Relaxed structures from a DFT study of an adlayer of CH on Ru/Si-terminated CsCl-type RuSi(110)

They can include metastable forms and reference structures, such as a clean host or a free molecule. Learned potentials proposed many of the starting structures, and made any amorphous part.

A slab (CHRu32Si32), relaxed in rev-vdW-DF2 with the first 32 atoms held:
66
Lattice="10.1525 0 0 -3.3842 9.5719 0 0 0 22.5" pbc="T T F"
Ru 0.846 1.196 6
Si 3.384 1.196 6
Ru 5.922 1.196 6
Si 8.46 1.196 6
Si 0 3.59 6
Ru 2.538 3.59 6
Si 5.076 3.59 6
Ru 7.614 3.59 6
Ru -0.846 5.982 6
Si 1.692 5.982 6
Ru 4.23 5.982 6
Si 6.768 5.982 6
Si -1.692 8.375 6
Ru 0.846 8.375 6
Si 3.384 8.375 6
Ru 5.922 8.375 6
Si 0 0 8.072
Ru 2.538 0 8.072
Si 5.076 0 8.072
Ru 7.614 0 8.072
Ru -0.846 2.393 8.072
Si 1.692 2.393 8.072
Ru 4.23 2.393 8.072
Si 6.768 2.393 8.072
Si -1.692 4.786 8.072
Ru 0.846 4.786 8.072
Si 3.384 4.786 8.072
Ru 5.922 4.786 8.072
Ru -2.538 7.179 8.072
Si 0 7.179 8.072
Ru 2.538 7.179 8.072
Si 5.076 7.179 8.072
Ru 0.846 1.197 10.088
Ru 5.919 1.199 10.098
Ru 2.538 3.59 10.079
Ru 7.615 3.59 10.093
Ru -0.843 5.98 10.098
Ru 4.231 5.983 10.088
Ru 0.846 8.376 10.093
Ru 5.923 8.376 10.096
Si 3.385 1.196 10.186
Si 8.46 1.191 10.18
Si -0.001 3.59 10.186
Si 5.077 3.589 10.186
Si 1.692 5.983 10.186
Si 6.768 5.988 10.18
Si -1.697 8.374 10.18
Si 3.389 8.377 10.18
Ru 7.61 0.003 12.126
Ru 4.218 2.401 12.121
Ru 9.302 2.377 12.124
Ru 0.859 4.777 12.122
Ru 5.926 4.802 12.125
Ru -2.534 7.175 12.126
Ru 2.551 7.188 12.124
Ru -0.86 9.562 12.125
Si 5.073 0.04 12.258
Si 1.617 2.287 12.31
Si 6.729 2.382 12.258
Si -1.653 4.796 12.258
Si 3.458 4.89 12.309
Si 0.003 7.138 12.258
Si 5.097 7.208 12.29
Si 6.748 9.543 12.29
C 2.54 3.587 13.31
H 2.54 3.587 14.406

A slab (C4H4Ru32Si32), relaxed in rev-vdW-DF2 with the first 32 atoms held:
72
Lattice="10.1525 0 0 -3.3842 9.5719 0 0 0 22.5" pbc="T T F"
Ru 0.846 1.196 6
Si 3.384 1.196 6
Ru 5.922 1.196 6
Si 8.46 1.196 6
Si 0 3.59 6
Ru 2.538 3.59 6
Si 5.076 3.59 6
Ru 7.614 3.59 6
Ru -0.846 5.982 6
Si 1.692 5.982 6
Ru 4.23 5.982 6
Si 6.768 5.982 6
Si -1.692 8.375 6
Ru 0.846 8.375 6
Si 3.384 8.375 6
Ru 5.922 8.375 6
Si 0 0 8.072
Ru 2.538 0 8.072
Si 5.076 0 8.072
Ru 7.614 0 8.072
Ru -0.846 2.393 8.072
Si 1.692 2.393 8.072
Ru 4.23 2.393 8.072
Si 6.768 2.393 8.072
Si -1.692 4.786 8.072
Ru 0.846 4.786 8.072
Si 3.384 4.786 8.072
Ru 5.922 4.786 8.072
Ru -2.538 7.179 8.072
Si 0 7.179 8.072
Ru 2.538 7.179 8.072
Si 5.076 7.179 8.072
Ru 2.508 3.578 10.04
Ru 4.198 5.949 10.047
Ru 0.826 1.196 10.06
Si 3.361 1.219 10.14
Si 0.007 3.604 10.141
Ru 7.611 3.583 10.149
Ru -0.841 5.981 10.074
Si -1.676 8.368 10.144
Ru 0.896 8.397 10.14
Ru 5.926 8.359 10.113
Ru 5.943 1.195 10.193
Si 8.474 1.204 10.162
Si 5.059 3.623 10.178
Si 1.688 5.989 10.162
Si 6.777 6.01 10.173
Si 3.421 8.363 10.187
Ru 2.502 0.015 12.079
Ru 4.116 2.461 12.106
Ru 0.849 4.778 12.08
Ru 5.925 4.917 12.116
Ru -2.428 7.18 12.127
Ru 2.668 7.199 12.147
Ru -0.781 2.343 12.151
Si -1.667 4.766 12.224
Si 0.134 7.198 12.234
Ru 4.406 9.534 12.23
Si 4.879 0.167 12.297
Si 1.591 2.254 12.313
Si 6.499 2.618 12.251
Si -3.3 9.516 12.283
Si 3.437 4.919 12.393
Si 5.393 7.407 12.579
C 7.724 1.738 13.289
C 2.461 3.598 13.271
C 2.748 8.929 13.341
C 4.376 6.141 13.437
H 7.741 1.827 14.384
H 2.453 3.567 14.368
H 2.753 8.886 14.437
H 4.37 6.085 14.533

A slab (C4H4Ru32Si32), relaxed in rev-vdW-DF2 with the first 32 atoms held:
72
Lattice="10.1525 0 0 -3.3842 9.5719 0 0 0 22.5" pbc="T T F"
Ru 0.846 1.196 6
Si 3.384 1.196 6
Ru 5.922 1.196 6
Si 8.46 1.196 6
Si 0 3.59 6
Ru 2.538 3.59 6
Si 5.076 3.59 6
Ru 7.614 3.59 6
Ru -0.846 5.982 6
Si 1.692 5.982 6
Ru 4.23 5.982 6
Si 6.768 5.982 6
Si -1.692 8.375 6
Ru 0.846 8.375 6
Si 3.384 8.375 6
Ru 5.922 8.375 6
Si 0 0 8.072
Ru 2.538 0 8.072
Si 5.076 0 8.072
Ru 7.614 0 8.072
Ru -0.846 2.393 8.072
Si 1.692 2.393 8.072
Ru 4.23 2.393 8.072
Si 6.768 2.393 8.072
Si -1.692 4.786 8.072
Ru 0.846 4.786 8.072
Si 3.384 4.786 8.072
Ru 5.922 4.786 8.072
Ru -2.538 7.179 8.072
Si 0 7.179 8.072
Ru 2.538 7.179 8.072
Si 5.076 7.179 8.072
Ru 0.823 1.213 10.059
Si 3.365 1.21 10.129
Ru 2.515 3.606 10.059
Si 5.056 3.603 10.128
Ru 4.207 5.999 10.059
Si 6.748 5.996 10.128
Si -1.712 8.389 10.128
Ru 5.899 8.392 10.059
Ru 5.95 1.177 10.18
Si 8.461 1.196 10.161
Si 0.001 3.589 10.161
Ru 7.642 3.569 10.18
Ru -0.818 5.962 10.18
Si 1.693 5.981 10.162
Ru 0.874 8.355 10.18
Si 3.385 8.374 10.162
Ru 2.483 0.038 12.079
Ru 4.175 2.432 12.079
Ru 5.868 4.824 12.079
Ru 7.559 7.217 12.079
Ru -0.689 2.282 12.206
Ru 1.003 4.675 12.206
Ru 2.695 7.068 12.206
Ru 4.387 9.461 12.206
Si 4.876 0.141 12.322
Si 1.748 2.353 12.253
Si 6.568 2.534 12.322
Si 3.441 4.747 12.254
Si 8.261 4.926 12.322
Si 5.132 7.139 12.255
Si -0.2 7.32 12.322
Si -3.329 9.531 12.254
C 7.805 1.66 13.341
C -0.655 4.053 13.341
C 1.037 6.446 13.341
C 2.729 8.839 13.341
H 7.797 1.668 14.438
H -0.665 4.058 14.438
H 1.028 6.454 14.438
H 2.718 8.845 14.438

A slab (C4H4Ru32Si32), relaxed in rev-vdW-DF2 with the first 32 atoms held:
72
Lattice="10.1525 0 0 -3.3842 9.5719 0 0 0 22.5" pbc="T T F"
Ru 0.846 1.196 6
Si 3.384 1.196 6
Ru 5.922 1.196 6
Si 8.46 1.196 6
Si 0 3.59 6
Ru 2.538 3.59 6
Si 5.076 3.59 6
Ru 7.614 3.59 6
Ru -0.846 5.982 6
Si 1.692 5.982 6
Ru 4.23 5.982 6
Si 6.768 5.982 6
Si -1.692 8.375 6
Ru 0.846 8.375 6
Si 3.384 8.375 6
Ru 5.922 8.375 6
Si 0 0 8.072
Ru 2.538 0 8.072
Si 5.076 0 8.072
Ru 7.614 0 8.072
Ru -0.846 2.393 8.072
Si 1.692 2.393 8.072
Ru 4.23 2.393 8.072
Si 6.768 2.393 8.072
Si -1.692 4.786 8.072
Ru 0.846 4.786 8.072
Si 3.384 4.786 8.072
Ru 5.922 4.786 8.072
Ru -2.538 7.179 8.072
Si 0 7.179 8.072
Ru 2.538 7.179 8.072
Si 5.076 7.179 8.072
Ru 0.845 1.193 10.085
Ru 5.924 1.2 10.1
Ru 2.533 3.594 10.067
Ru 7.617 3.589 10.079
Ru -0.839 5.982 10.09
Ru 4.232 5.984 10.085
Ru 0.852 8.379 10.08
Ru 5.92 8.377 10.085
Si 3.38 1.196 10.196
Si 8.461 1.191 10.207
Si -0.003 3.583 10.168
Si 5.073 3.591 10.196
Si 1.695 5.986 10.169
Si 6.76 5.98 10.161
Si -1.694 8.381 10.162
Si 3.388 8.373 10.207
Ru -0.818 2.413 12.118
Ru 4.19 2.416 12.095
Ru 0.878 4.757 12.1
Ru 5.947 4.829 12.112
Ru 2.524 7.138 12.118
Ru 7.602 7.181 12.089
Ru -0.884 9.526 12.112
Ru 4.241 9.559 12.13
Si 10.123 0.036 12.231
Si 5.027 7.187 12.231
Si 1.659 2.251 12.284
Si -1.561 4.941 12.311
Si 3.498 4.852 12.281
Si -0.114 6.986 12.32
Si 6.758 2.43 12.368
Si 1.644 9.552 12.369
C 2.514 3.598 13.299
C 7.699 3.708 13.327
C 0.752 8.242 13.332
C 5.932 1.178 13.407
H 2.499 3.609 14.396
H 7.72 3.722 14.424
H 0.745 8.217 14.428
H 5.959 1.158 14.503

A slab (C4H4Ru32Si32), relaxed in rev-vdW-DF2 with the first 32 atoms held:
72
Lattice="10.1525 0 0 -3.3842 9.5719 0 0 0 22.5" pbc="T T F"
Ru 0.846 1.196 6
Si 3.384 1.196 6
Ru 5.922 1.196 6
Si 8.46 1.196 6
Si 0 3.59 6
Ru 2.538 3.59 6
Si 5.076 3.59 6
Ru 7.614 3.59 6
Ru -0.846 5.982 6
Si 1.692 5.982 6
Ru 4.23 5.982 6
Si 6.768 5.982 6
Si -1.692 8.375 6
Ru 0.846 8.375 6
Si 3.384 8.375 6
Ru 5.922 8.375 6
Si 0 0 8.072
Ru 2.538 0 8.072
Si 5.076 0 8.072
Ru 7.614 0 8.072
Ru -0.846 2.393 8.072
Si 1.692 2.393 8.072
Ru 4.23 2.393 8.072
Si 6.768 2.393 8.072
Si -1.692 4.786 8.072
Ru 0.846 4.786 8.072
Si 3.384 4.786 8.072
Ru 5.922 4.786 8.072
Ru -2.538 7.179 8.072
Si 0 7.179 8.072
Ru 2.538 7.179 8.072
Si 5.076 7.179 8.072
Ru 0.803 1.175 10.066
Si 3.382 1.229 10.139
Si 8.465 1.227 10.118
Ru 2.49 3.551 10.06
Ru 7.601 3.585 10.078
Ru 4.205 5.926 10.078
Ru -0.845 5.986 10.089
Si 1.688 5.982 10.149
Ru 5.905 8.315 10.103
Ru 0.88 8.373 10.131
Ru 5.932 1.167 10.164
Si 0.007 3.614 10.165
Si 5.096 3.608 10.188
Si 6.786 5.996 10.223
Si -1.694 8.383 10.155
Si 3.408 8.375 10.206
Ru 7.77 0.014 12.147
Ru 2.52 0.061 12.059
Ru -0.859 2.434 12.081
Ru 4.187 2.472 12.094
Ru 0.877 4.822 12.097
Ru 5.979 4.801 12.136
Ru -2.419 7.244 12.134
Si 6.715 2.417 12.219
Si -1.661 4.877 12.227
Si 0.1 7.202 12.224
Ru 2.65 7.177 12.151
Si 4.923 0.186 12.309
Si 1.594 2.332 12.266
Si 0.128 0.232 12.387
Si 3.429 4.857 12.398
Si 5.304 7.285 12.484
C 2.484 3.555 13.319
C 2.792 8.898 13.312
C 4.357 6.05 13.426
C 6.148 8.568 13.499
H 2.476 3.525 14.415
H 2.925 8.811 14.398
H 4.358 6.035 14.523
H 6.183 8.611 14.592

A slab (C6H6Ru32Si32), relaxed in rev-vdW-DF2 with the first 32 atoms held:
76
Lattice="10.1525 0 0 -3.3842 9.5719 0 0 0 22.5" pbc="T T F"
Ru 0.846 1.196 6
Si 3.384 1.196 6
Ru 5.922 1.196 6
Si 8.46 1.196 6
Si 0 3.59 6
Ru 2.538 3.59 6
Si 5.076 3.59 6
Ru 7.614 3.59 6
Ru -0.846 5.982 6
Si 1.692 5.982 6
Ru 4.23 5.982 6
Si 6.768 5.982 6
Si -1.692 8.375 6
Ru 0.846 8.375 6
Si 3.384 8.375 6
Ru 5.922 8.375 6
Si 0 0 8.072
Ru 2.538 0 8.072
Si 5.076 0 8.072
Ru 7.614 0 8.072
Ru -0.846 2.393 8.072
Si 1.692 2.393 8.072
Ru 4.23 2.393 8.072
Si 6.768 2.393 8.072
Si -1.692 4.786 8.072
Ru 0.846 4.786 8.072
Si 3.384 4.786 8.072
Ru 5.922 4.786 8.072
Ru -2.538 7.179 8.072
Si 0 7.179 8.072
Ru 2.538 7.179 8.072
Si 5.076 7.179 8.072
Ru 2.542 3.591 9.993
Ru 4.23 5.979 9.992
Ru 0.826 1.193 10.055
Si 3.337 1.213 10.14
Si 8.44 1.211 10.133
Si 1.724 5.96 10.116
Si 6.737 6.022 10.14
Si -1.682 8.368 10.148
Ru 5.919 8.395 10.055
Ru 5.905 1.201 10.183
Si 0.021 3.559 10.178
Si 5.036 3.618 10.174
Ru 7.605 3.604 10.183
Ru -0.818 5.955 10.192
Ru 0.881 8.358 10.192
Si 3.419 8.366 10.178
Ru 4.063 2.42 12.114
Ru 0.996 4.626 12.135
Ru 5.841 4.935 12.114
Ru 2.739 7.09 12.135
Ru 2.444 0.013 12.151
Si 10.151 0 12.152
Ru -0.75 2.286 12.199
Ru 7.57 7.262 12.151
Ru 4.363 9.516 12.199
Si 4.864 0.127 12.281
Si 6.452 2.616 12.26
Si 8.27 4.943 12.28
Si 0.363 6.922 12.252
Si 3.402 4.773 12.52
Si 1.528 2.072 12.758
Si 5.323 7.439 12.755
C -0.875 7.796 13.239
C 7.693 1.739 13.296
C -0.672 4.063 13.309
C 2.713 8.85 13.309
C 2.484 3.461 13.485
C 4.332 6.076 13.485
H -0.93 7.838 14.335
H 7.641 1.776 14.392
H -0.608 4.072 14.403
H 2.728 8.787 14.403
H 2.543 3.523 14.58
H 4.295 6.003 14.58

A slab (C6H6Ru32Si32), relaxed in rev-vdW-DF2 with the first 32 atoms held:
76
Lattice="10.1525 0 0 -3.3842 9.5719 0 0 0 22.5" pbc="T T F"
Ru 0.846 1.196 6
Si 3.384 1.196 6
Ru 5.922 1.196 6
Si 8.46 1.196 6
Si 0 3.59 6
Ru 2.538 3.59 6
Si 5.076 3.59 6
Ru 7.614 3.59 6
Ru -0.846 5.982 6
Si 1.692 5.982 6
Ru 4.23 5.982 6
Si 6.768 5.982 6
Si -1.692 8.375 6
Ru 0.846 8.375 6
Si 3.384 8.375 6
Ru 5.922 8.375 6
Si 0 0 8.072
Ru 2.538 0 8.072
Si 5.076 0 8.072
Ru 7.614 0 8.072
Ru -0.846 2.393 8.072
Si 1.692 2.393 8.072
Ru 4.23 2.393 8.072
Si 6.768 2.393 8.072
Si -1.692 4.786 8.072
Ru 0.846 4.786 8.072
Si 3.384 4.786 8.072
Ru 5.922 4.786 8.072
Ru -2.538 7.179 8.072
Si 0 7.179 8.072
Ru 2.538 7.179 8.072
Si 5.076 7.179 8.072
Ru 0.851 1.229 10.044
Ru 2.525 3.599 10.028
Ru 4.224 5.976 10.009
Ru 5.903 8.364 10.033
Si 3.366 1.194 10.089
Si 0.002 3.587 10.145
Si 5.045 3.616 10.125
Si 1.708 5.961 10.096
Ru 5.974 1.182 10.178
Si 8.489 1.185 10.181
Ru 7.623 3.599 10.172
Ru -0.853 6.007 10.201
Si 6.738 6.011 10.159
Si -1.734 8.403 10.189
Ru 0.883 8.361 10.186
Si 3.41 8.381 10.189
Ru 4.138 2.405 12.044
Ru 2.461 0.038 12.133
Ru 0.957 4.676 12.138
Ru 5.813 4.829 12.099
Ru 2.696 7.035 12.121
Ru -0.698 2.326 12.201
Ru 7.538 7.304 12.176
Ru 4.431 9.491 12.218
Si 4.905 0.112 12.276
Si 1.718 2.288 12.29
Si 6.561 2.53 12.252
Si 8.201 5.011 12.262
Si 0.289 7.012 12.275
Si 3.316 4.638 12.4
Si 5.207 7.238 12.591
Si 0.181 0.24 12.8
C 7.784 1.708 13.326
C -0.727 4.108 13.265
C -0.941 7.842 13.301
C 2.753 8.804 13.277
C 4.236 5.902 13.416
C 6.035 8.505 13.676
H 7.766 1.704 14.422
H -0.666 4.165 14.36
H -1.025 7.913 14.39
H 2.795 8.719 14.37
H 4.204 5.822 14.509
H 5.952 8.414 14.767

A slab (C6H6Ru32Si32), relaxed in rev-vdW-DF2 with the first 32 atoms held:
76
Lattice="10.1525 0 0 -3.3842 9.5719 0 0 0 22.5" pbc="T T F"
Ru 0.846 1.196 6
Si 3.384 1.196 6
Ru 5.922 1.196 6
Si 8.46 1.196 6
Si 0 3.59 6
Ru 2.538 3.59 6
Si 5.076 3.59 6
Ru 7.614 3.59 6
Ru -0.846 5.982 6
Si 1.692 5.982 6
Ru 4.23 5.982 6
Si 6.768 5.982 6
Si -1.692 8.375 6
Ru 0.846 8.375 6
Si 3.384 8.375 6
Ru 5.922 8.375 6
Si 0 0 8.072
Ru 2.538 0 8.072
Si 5.076 0 8.072
Ru 7.614 0 8.072
Ru -0.846 2.393 8.072
Si 1.692 2.393 8.072
Ru 4.23 2.393 8.072
Si 6.768 2.393 8.072
Si -1.692 4.786 8.072
Ru 0.846 4.786 8.072
Si 3.384 4.786 8.072
Ru 5.922 4.786 8.072
Ru -2.538 7.179 8.072
Si 0 7.179 8.072
Ru 2.538 7.179 8.072
Si 5.076 7.179 8.072
Ru 2.557 3.602 10.023
Ru 4.218 5.972 10.013
Ru 0.848 1.192 10.112
Ru 5.923 1.203 10.13
Si 1.721 5.968 10.134
Si 6.746 6.002 10.099
Ru 0.82 8.369 10.147
Si 3.386 8.378 10.097
Ru 5.898 8.376 10.054
Si 3.373 1.192 10.151
Si 8.465 1.197 10.163
Si 0.017 3.565 10.185
Si 5.046 3.604 10.159
Ru 7.632 3.577 10.192
Ru -0.826 5.954 10.18
Si -1.696 8.397 10.169
Ru 4.136 2.377 12.091
Ru 0.959 4.647 12.127
Ru 5.861 4.922 12.072
Ru 2.666 7.209 12.054
Ru 7.555 7.249 12.11
Ru 4.263 9.544 12.14
Ru -0.754 2.272 12.22
Si 6.497 2.619 12.24
Ru -0.9 9.561 12.189
Si 1.664 9.568 12.202
Si 8.283 4.923 12.255
Si 0.31 6.941 12.256
Si 3.383 4.782 12.363
Si 5.235 7.429 12.46
Si 6.677 9.463 12.486
Si 1.642 2.176 12.626
C 7.702 1.724 13.278
C -0.68 4.062 13.312
C 4.287 6.107 13.305
C -0.94 7.791 13.261
C 2.573 3.521 13.425
C 0.723 0.99 13.679
H 7.696 1.658 14.373
H -0.612 4.029 14.406
H 4.272 6.084 14.402
H -1.042 7.829 14.352
H 2.638 3.558 14.519
H 0.7 0.976 14.774

A slab (C6H6Ru32Si32), relaxed in rev-vdW-DF2 with the first 32 atoms held:
76
Lattice="10.1525 0 0 -3.3842 9.5719 0 0 0 22.5" pbc="T T F"
Ru 0.846 1.196 6
Si 3.384 1.196 6
Ru 5.922 1.196 6
Si 8.46 1.196 6
Si 0 3.59 6
Ru 2.538 3.59 6
Si 5.076 3.59 6
Ru 7.614 3.59 6
Ru -0.846 5.982 6
Si 1.692 5.982 6
Ru 4.23 5.982 6
Si 6.768 5.982 6
Si -1.692 8.375 6
Ru 0.846 8.375 6
Si 3.384 8.375 6
Ru 5.922 8.375 6
Si 0 0 8.072
Ru 2.538 0 8.072
Si 5.076 0 8.072
Ru 7.614 0 8.072
Ru -0.846 2.393 8.072
Si 1.692 2.393 8.072
Ru 4.23 2.393 8.072
Si 6.768 2.393 8.072
Si -1.692 4.786 8.072
Ru 0.846 4.786 8.072
Si 3.384 4.786 8.072
Ru 5.922 4.786 8.072
Ru -2.538 7.179 8.072
Si 0 7.179 8.072
Ru 2.538 7.179 8.072
Si 5.076 7.179 8.072
Ru 2.527 3.607 10.037
Ru 4.221 5.988 10.028
Ru 0.842 1.208 10.058
Si 3.354 1.215 10.131
Si 8.463 1.186 10.139
Si 0.021 3.589 10.15
Ru -0.849 5.957 10.148
Si 1.688 5.985 10.107
Si -1.705 8.374 10.129
Ru 0.887 8.361 10.127
Ru 5.906 8.362 10.067
Ru 5.94 1.182 10.19
Si 5.045 3.61 10.16
Ru 7.62 3.577 10.165
Si 6.746 6.006 10.176
Si 3.394 8.366 10.179
Ru 4.126 2.412 12.089
Ru 0.924 4.718 12.132
Ru 5.845 4.837 12.107
Ru 2.633 7.083 12.129
Ru -2.517 7.263 12.11
Ru -0.859 9.541 12.06
Ru -0.721 2.311 12.17
Si 6.523 2.532 12.248
Si 0.059 7.124 12.186
Ru 4.409 9.502 12.182
Si 4.926 0.13 12.26
Si 8.24 4.969 12.265
Si 0.178 0.13 12.499
Si 1.628 2.149 12.466
Si 3.329 4.722 12.462
Si 5.225 7.243 12.495
C 7.784 1.709 13.292
C -0.699 4.056 13.284
C 2.764 8.832 13.28
C 4.263 5.984 13.403
C 2.436 3.447 13.457
C 6.092 8.487 13.546
H 7.771 1.714 14.389
H -0.636 4.071 14.379
H 2.827 8.742 14.371
H 4.274 5.961 14.5
H 2.451 3.453 14.553
H 6.1 8.467 14.642

A slab (C8H8Ru32Si32), relaxed in rev-vdW-DF2 with the first 32 atoms held:
80
Lattice="10.1525 0 0 -3.3842 9.5719 0 0 0 22.5" pbc="T T F"
Ru 0.846 1.196 6
Si 3.384 1.196 6
Ru 5.922 1.196 6
Si 8.46 1.196 6
Si 0 3.59 6
Ru 2.538 3.59 6
Si 5.076 3.59 6
Ru 7.614 3.59 6
Ru -0.846 5.982 6
Si 1.692 5.982 6
Ru 4.23 5.982 6
Si 6.768 5.982 6
Si -1.692 8.375 6
Ru 0.846 8.375 6
Si 3.384 8.375 6
Ru 5.922 8.375 6
Si 0 0 8.072
Ru 2.538 0 8.072
Si 5.076 0 8.072
Ru 7.614 0 8.072
Ru -0.846 2.393 8.072
Si 1.692 2.393 8.072
Ru 4.23 2.393 8.072
Si 6.768 2.393 8.072
Si -1.692 4.786 8.072
Ru 0.846 4.786 8.072
Si 3.384 4.786 8.072
Ru 5.922 4.786 8.072
Ru -2.538 7.179 8.072
Si 0 7.179 8.072
Ru 2.538 7.179 8.072
Si 5.076 7.179 8.072
Ru 0.846 1.197 10.047
Ru 2.538 3.59 10.047
Ru 4.231 5.983 10.047
Ru 5.923 8.376 10.047
Si 3.375 1.203 10.094
Si 8.47 1.19 10.095
Si 1.701 5.976 10.095
Si 6.759 5.989 10.094
Ru 5.922 1.196 10.19
Si 0.013 3.58 10.168
Si 5.064 3.598 10.168
Ru 7.614 3.589 10.19
Ru -0.846 5.982 10.19
Si -1.704 8.384 10.168
Ru 0.846 8.375 10.19
Si 3.397 8.366 10.168
Ru 2.438 0.067 12.123
Ru -0.747 2.325 12.122
Ru 4.133 2.463 12.123
Ru 0.942 4.715 12.123
Ru 5.823 4.853 12.124
Ru 2.637 7.11 12.123
Ru 7.517 7.249 12.123
Ru 4.326 9.5 12.122
Si 4.868 0.147 12.243
Si 6.976 2.245 12.243
Si 8.252 4.933 12.244
Si 0.208 7.031 12.243
Si 10.112 0.027 12.445
Si 1.732 2.364 12.447
Si 3.344 4.813 12.447
Si 5.116 7.15 12.448
C 5.759 3.106 13.271
C -0.684 4.072 13.27
C -1.01 7.891 13.271
C 2.7 8.858 13.27
C 0.844 1.196 13.491
C 2.537 3.589 13.493
C 4.228 5.983 13.493
C 5.921 8.376 13.492
H 5.63 3.197 14.355
H -0.554 3.981 14.355
H -1.14 7.983 14.355
H 2.829 8.767 14.354
H 0.843 1.198 14.585
H 2.537 3.592 14.587
H 4.227 5.984 14.588
H 5.922 8.379 14.585

A slab (C8H8Ru32Si32), relaxed in rev-vdW-DF2 with the first 32 atoms held:
80
Lattice="10.1525 0 0 -3.3842 9.5719 0 0 0 22.5" pbc="T T F"
Ru 0.846 1.196 6
Si 3.384 1.196 6
Ru 5.922 1.196 6
Si 8.46 1.196 6
Si 0 3.59 6
Ru 2.538 3.59 6
Si 5.076 3.59 6
Ru 7.614 3.59 6
Ru -0.846 5.982 6
Si 1.692 5.982 6
Ru 4.23 5.982 6
Si 6.768 5.982 6
Si -1.692 8.375 6
Ru 0.846 8.375 6
Si 3.384 8.375 6
Ru 5.922 8.375 6
Si 0 0 8.072
Ru 2.538 0 8.072
Si 5.076 0 8.072
Ru 7.614 0 8.072
Ru -0.846 2.393 8.072
Si 1.692 2.393 8.072
Ru 4.23 2.393 8.072
Si 6.768 2.393 8.072
Si -1.692 4.786 8.072
Ru 0.846 4.786 8.072
Si 3.384 4.786 8.072
Ru 5.922 4.786 8.072
Ru -2.538 7.179 8.072
Si 0 7.179 8.072
Ru 2.538 7.179 8.072
Si 5.076 7.179 8.072
Ru 2.544 3.602 10.018
Ru 4.22 5.973 10.018
Ru 0.85 1.223 10.058
Si 3.361 1.202 10.122
Si 5.061 3.6 10.13
Si 1.698 5.978 10.082
Si 6.755 6.003 10.122
Ru 5.899 8.364 10.058
Ru 5.95 1.174 10.172
Si 8.47 1.19 10.17
Si 0.001 3.576 10.162
Ru 7.645 3.571 10.172
Ru -0.85 5.986 10.188
Si -1.724 8.398 10.189
Ru 0.842 8.378 10.188
Si 3.397 8.379 10.163
Ru 4.159 2.413 12.056
Ru 0.962 4.695 12.098
Ru 5.879 4.846 12.056
Ru 2.663 7.099 12.098
Ru 2.442 0.033 12.151
Ru -0.719 2.291 12.2
Si 6.558 2.541 12.226
Si 0.255 6.998 12.239
Ru 7.551 7.258 12.151
Ru 4.369 9.486 12.2
Si 4.86 0.113 12.256
Si 3.407 4.769 12.287
Si 8.281 4.952 12.256
Si 1.691 2.282 12.475
Si 5.181 7.216 12.476
Si -3.377 9.567 12.677
C 7.754 1.695 13.304
C -0.664 4.072 13.278
C -0.944 7.846 13.285
C 2.708 8.84 13.278
C 2.581 3.57 13.361
C 4.263 5.947 13.362
C 0.878 1.205 13.664
C 5.925 8.343 13.665
H 7.758 1.693 14.4
H -0.564 4.049 14.369
H -1.035 7.91 14.375
H 2.763 8.753 14.369
H 2.642 3.611 14.454
H 4.244 5.876 14.454
H 0.924 1.273 14.755
H 5.876 8.277 14.756

A slab (C8H8Ru32Si32), relaxed in rev-vdW-DF2 with the first 32 atoms held:
80
Lattice="10.1525 0 0 -3.3842 9.5719 0 0 0 22.5" pbc="T T F"
Ru 0.846 1.196 6
Si 3.384 1.196 6
Ru 5.922 1.196 6
Si 8.46 1.196 6
Si 0 3.59 6
Ru 2.538 3.59 6
Si 5.076 3.59 6
Ru 7.614 3.59 6
Ru -0.846 5.982 6
Si 1.692 5.982 6
Ru 4.23 5.982 6
Si 6.768 5.982 6
Si -1.692 8.375 6
Ru 0.846 8.375 6
Si 3.384 8.375 6
Ru 5.922 8.375 6
Si 0 0 8.072
Ru 2.538 0 8.072
Si 5.076 0 8.072
Ru 7.614 0 8.072
Ru -0.846 2.393 8.072
Si 1.692 2.393 8.072
Ru 4.23 2.393 8.072
Si 6.768 2.393 8.072
Si -1.692 4.786 8.072
Ru 0.846 4.786 8.072
Si 3.384 4.786 8.072
Ru 5.922 4.786 8.072
Ru -2.538 7.179 8.072
Si 0 7.179 8.072
Ru 2.538 7.179 8.072
Si 5.076 7.179 8.072
Ru 0.842 1.197 10.015
Ru 2.526 3.554 10.029
Si 3.354 1.199 10.115
Si 8.497 1.177 10.148
Si 0.034 3.606 10.104
Ru 4.248 5.992 10.065
Si 6.777 6.003 10.129
Si -1.713 8.403 10.133
Si 3.377 8.375 10.134
Ru 5.897 8.402 10.086
Ru 5.925 1.219 10.222
Si 5.028 3.634 10.154
Ru 7.631 3.587 10.184
Ru -0.828 5.988 10.186
Si 1.73 5.968 10.161
Ru 0.86 8.387 10.155
Ru 2.467 0.078 12.08
Ru -0.735 2.285 12.111
Ru 1.005 4.767 12.127
Ru 7.501 7.179 12.115
Si 6.819 2.386 12.18
Ru 4.177 2.544 12.161
Ru 5.839 4.846 12.206
Ru 2.648 7.132 12.182
Ru 4.333 9.484 12.221
Si 4.835 0.209 12.273
Si -1.362 4.629 12.295
Si -0.267 7.338 12.279
Si 1.777 2.528 12.372
Si 4.999 7.064 12.426
Si 6.753 9.417 12.49
Si 3.592 5.092 12.803
C 0.892 1.206 13.313
C 7.543 5.469 13.313
C 0.987 6.518 13.309
C 2.641 8.87 13.323
C 7.956 1.603 13.403
C 5.655 3.205 13.415
C 2.643 3.733 13.527
C 5.838 8.224 13.554
H 0.942 1.237 14.411
H 7.521 5.532 14.407
H 0.995 6.485 14.405
H 2.632 8.885 14.419
H 7.982 1.589 14.499
H 5.696 3.131 14.507
H 2.526 3.575 14.607
H 5.84 8.204 14.65
